Relaxed surfaces of CsTb7Cu12Ni4Sb2Si14 (P4/mmm)

Miller indices refer to the conventional cell with roughly a = 4.0 Å, c = 42.5 Å. A slab's termination, or an adsorbate's site, needn't be the most stable one. Unless it was free, the lattice is the bulk crystal's, which may come from another functional.

A (100) slab (3 Cs, 36 Cu, 12 Ni, 6 Sb, 42 Si and 21 Tb atoms), relaxed in r2SCAN with the first 60 atoms held:
120
Lattice="3.962 0 0 0 43.0264 0 0 0 28.2661" pbc="T T F"
Cs 0 0 12.152
Cu 1.981 4.413 12.152
Si 0 5.694 12.152
Si 0 8.037 12.152
Cu 1.981 9.347 12.152
Tb 0 11.823 12.152
Cu 1.981 14.301 12.152
Si 0 15.609 12.152
Si 0 17.998 12.152
Ni 1.981 19.14 12.152
Tb 0 21.513 12.152
Ni 1.981 23.886 12.152
Si 0 25.028 12.152
Si 0 27.418 12.152
Cu 1.981 28.726 12.152
Tb 0 31.204 12.152
Cu 1.981 33.68 12.152
Si 0 34.989 12.152
Si 0 37.333 12.152
Cu 1.981 38.614 12.152
Sb 1.981 2.701 14.133
Cu 0 4.413 14.133
Tb 1.981 6.82 14.133
Cu 0 9.347 14.133
Si 1.981 10.657 14.133
Si 1.981 13.007 14.133
Cu 0 14.301 14.133
Tb 1.981 16.759 14.133
Ni 0 19.14 14.133
Si 1.981 20.298 14.133
Si 1.981 22.729 14.133
Ni 0 23.886 14.133
Tb 1.981 26.267 14.133
Cu 0 28.726 14.133
Si 1.981 30.02 14.133
Si 1.981 32.37 14.133
Cu 0 33.68 14.133
Tb 1.981 36.207 14.133
Cu 0 38.614 14.133
Sb 1.981 40.325 14.133
Cs 0 0 16.114
Cu 1.981 4.413 16.114
Si 0 5.694 16.114
Si 0 8.037 16.114
Cu 1.981 9.347 16.114
Tb 0 11.823 16.114
Cu 1.981 14.301 16.114
Si 0 15.609 16.114
Si 0 17.998 16.114
Ni 1.981 19.14 16.114
Tb 0 21.513 16.114
Ni 1.981 23.886 16.114
Si 0 25.028 16.114
Si 0 27.418 16.114
Cu 1.981 28.726 16.114
Tb 0 31.204 16.114
Cu 1.981 33.68 16.114
Si 0 34.989 16.114
Si 0 37.333 16.114
Cu 1.981 38.614 16.114
Cs 0 0 8.106
Sb 1.981 2.992 9.729
Sb 1.981 40.035 9.729
Si 1.981 13.016 10.048
Si 1.981 30.01 10.048
Si 1.981 10.636 10.051
Si 1.981 20.234 10.059
Si 1.981 22.792 10.059
Si 1.981 32.391 10.051
Cu 0 4.395 10.309
Tb 1.981 6.846 10.304
Cu 0 9.442 10.312
Cu 0 14.193 10.315
Tb 1.981 16.841 10.266
Tb 1.981 26.185 10.266
Cu 0 28.833 10.315
Cu 0 33.585 10.312
Tb 1.981 36.181 10.304
Cu 0 38.631 10.309
Ni 0 19.24 10.357
Ni 0 23.786 10.357
Sb 1.981 2.776 18.101
Tb 1.981 6.936 18.083
Cu 0 9.377 18.059
Si 1.981 10.691 18.091
Si 1.981 13.04 18.123
Cu 0 14.355 18.126
Tb 1.981 16.784 18.121
Ni 0 19.136 18.11
Si 1.981 20.312 18.058
Si 1.981 22.714 18.058
Ni 0 23.891 18.11
Tb 1.981 26.243 18.121
Cu 0 28.672 18.126
Si 1.981 29.986 18.123
Si 1.981 32.336 18.091
Cu 0 33.649 18.059
Tb 1.981 36.091 18.083
Sb 1.981 40.25 18.101
Cu 0 4.52 18.213
Cu 0 38.506 18.213
Cu 1.981 4.737 19.833
Cu 1.981 38.29 19.833
Ni 1.981 19.051 19.861
Ni 1.981 23.976 19.861
Cu 1.981 9.376 19.962
Tb 0 11.811 19.972
Cu 1.981 14.405 19.974
Tb 0 21.513 19.987
Cu 1.981 28.622 19.974
Tb 0 31.216 19.972
Cu 1.981 33.65 19.962
Si 0 5.926 20.176
Si 0 8.251 20.235
Si 0 15.58 20.246
Si 0 18.024 20.191
Si 0 25.002 20.191
Si 0 27.447 20.246
Si 0 34.776 20.235
Si 0 37.101 20.176

A (115) slab (4 Cs, 48 Cu, 16 Ni, 8 Sb, 56 Si and 28 Tb atoms), relaxed in r2SCAN with the first 74 atoms held:
160
Lattice="5.6032 0 0 2.8016 45.2493 0 0 0 29.7646" pbc="T T F"
Tb 5.603 3.883 12.534
Si 2.802 30.78 12.452
Si 5.603 13.107 12.591
Cu 4.202 26.881 12.656
Cu 7.004 26.881 12.656
Si 2.802 22.931 12.843
Si 2.802 5.041 12.911
Tb 2.802 14.201 12.947
Cu 1.401 1.161 13.121
Cu 4.202 1.161 13.121
Cu 4.202 37.15 13.053
Cu 7.004 37.15 13.053
Cs 2.802 41.78 13.087
Tb 5.603 24.11 13.227
Si 5.603 15.38 13.331
Si 5.603 33.27 13.263
Cu 1.401 11.43 13.518
Cu 4.202 11.43 13.518
Si 2.802 25.204 13.583
Tb 2.802 34.428 13.64
Si 5.603 7.531 13.722
Ni 1.401 21.412 13.821
Ni 4.202 21.412 13.821
Sb 5.603 44.349 13.923
Si 2.802 17.566 14.042
Si 5.603 35.499 13.988
Tb 2.802 8.64 14.083
Cu 4.202 31.592 14.189
Cu 7.004 31.592 14.189
Si 5.603 9.766 14.449
Tb 5.603 18.722 14.419
Si 5.603 27.678 14.388
Cu 1.401 5.852 14.648
Cu 4.202 5.852 14.648
Si 5.603 1.945 14.849
Si 2.802 19.878 14.795
Tb 2.802 28.804 14.755
Sb 2.802 38.344 14.915
Ni 1.401 16.032 15.016
Ni 4.202 16.032 15.016
Si 5.603 29.912 15.116
Tb 2.802 3.015 15.198
Si 2.802 12.24 15.255
Cu 4.202 26.014 15.32
Cu 7.004 26.014 15.32
Si 5.603 22.064 15.507
Si 5.603 4.173 15.575
Tb 5.603 13.334 15.611
Cu 4.202 36.283 15.717
Cu 7.004 36.283 15.717
Cu 1.401 0.293 15.785
Cu 4.202 0.293 15.785
Cs 5.603 40.913 15.751
Tb 2.802 23.242 15.891
Si 2.802 32.403 15.927
Si 2.802 14.512 15.995
Cu 1.401 10.562 16.182
Cu 4.202 10.562 16.182
Si 5.603 24.336 16.247
Tb 5.603 33.561 16.304
Si 2.802 6.664 16.386
Ni 1.401 20.544 16.485
Ni 4.202 20.544 16.485
Sb 2.802 43.481 16.587
Tb 5.603 7.773 16.747
Si 5.603 16.699 16.706
Si 2.802 34.631 16.652
Cu 4.202 30.724 16.853
Cu 7.004 30.724 16.853
Si 2.802 8.899 17.113
Tb 2.802 17.855 17.083
Si 2.802 26.811 17.052
Cu 1.401 4.985 17.312
Cu 4.202 4.985 17.312
Si 5.603 9.147 8.248
Cu 1.31 13.143 8.429
Cu 4.293 13.143 8.429
Tb 2.802 10.267 8.801
Si 5.603 11.362 8.942
Si 5.603 3.701 9.317
Cu 1.321 7.673 9.458
Cu 4.282 7.673 9.458
Cs 5.603 43.049 9.709
Si 2.802 14.17 9.799
Tb 2.802 4.811 9.937
Sb 2.802 40.048 9.893
Si 5.603 5.868 10.154
Tb 5.603 15.185 10.355
Cu 1.282 2.164 10.53
Cu 4.321 2.164 10.53
Si 2.802 34.022 10.491
Cu 4.062 37.954 10.519
Cu 7.145 37.954 10.519
Si 2.802 16.294 10.746
Cu 1.394 12.312 10.823
Cu 4.21 12.312 10.823
Tb 5.603 35.2 11.024
Si 2.802 8.388 11.067
Sb 5.603 0.024 11.234
Ni 4.235 22.227 11.318
Ni 6.972 22.227 11.318
Si 2.802 36.192 11.26
Si 5.603 18.436 11.449
Tb 5.603 9.573 11.467
Cu 4.142 32.518 11.638
Cu 7.064 32.518 11.638
Si 2.802 28.537 11.704
Si 2.802 10.651 11.755
Tb 2.802 19.601 11.753
Sb 5.603 39.398 11.849
Cu 1.376 6.703 11.967
Cu 4.227 6.703 11.967
Si 5.603 20.694 12.114
Si 2.802 2.81 12.162
Tb 5.603 29.659 12.154
Ni 1.39 16.921 12.346
Ni 4.213 16.921 12.346
Tb 5.603 27.837 17.363
Si 5.603 19.02 17.478
Si 2.802 1.214 17.558
Ni 1.399 15.17 17.648
Ni 4.204 15.17 17.648
Sb 5.603 37.392 17.627
Tb 5.603 2.212 17.809
Si 2.802 29.042 17.788
Si 5.603 11.336 17.928
Cu 4.223 25.14 18.013
Cu 6.984 25.14 18.013
Si 2.802 21.15 18.181
Cu 4.364 44.6 18.212
Cu 6.843 44.6 18.212
Si 2.802 3.396 18.303
Tb 2.802 12.461 18.27
Cu 4.313 35.255 18.306
Cu 6.893 35.255 18.306
Tb 5.603 22.321 18.468
Si 5.603 13.59 18.602
Si 5.603 31.548 18.662
Si 2.802 23.462 18.946
Tb 2.802 32.62 18.9
Cs 2.802 39.788 19.131
Sb 5.603 42.622 19.11
Ni 1.404 19.63 19.21
Ni 4.199 19.63 19.21
Si 2.802 15.85 19.372
Cu 4.315 29.717 19.381
Cu 6.892 29.717 19.381
Si 5.603 33.719 19.518
Tb 5.603 16.961 19.733
Si 5.603 25.951 19.856
Tb 2.802 27.047 20.011
Ni 1.411 14.321 20.141
Ni 4.192 14.321 20.141
Si 2.802 18.099 20.073
Cu 4.299 24.132 20.581
Cu 6.907 24.132 20.581
Si 5.603 28.166 20.555
Si 5.603 20.451 20.723
Tb 2.802 21.477 21.148
Si 5.603 22.535 21.718
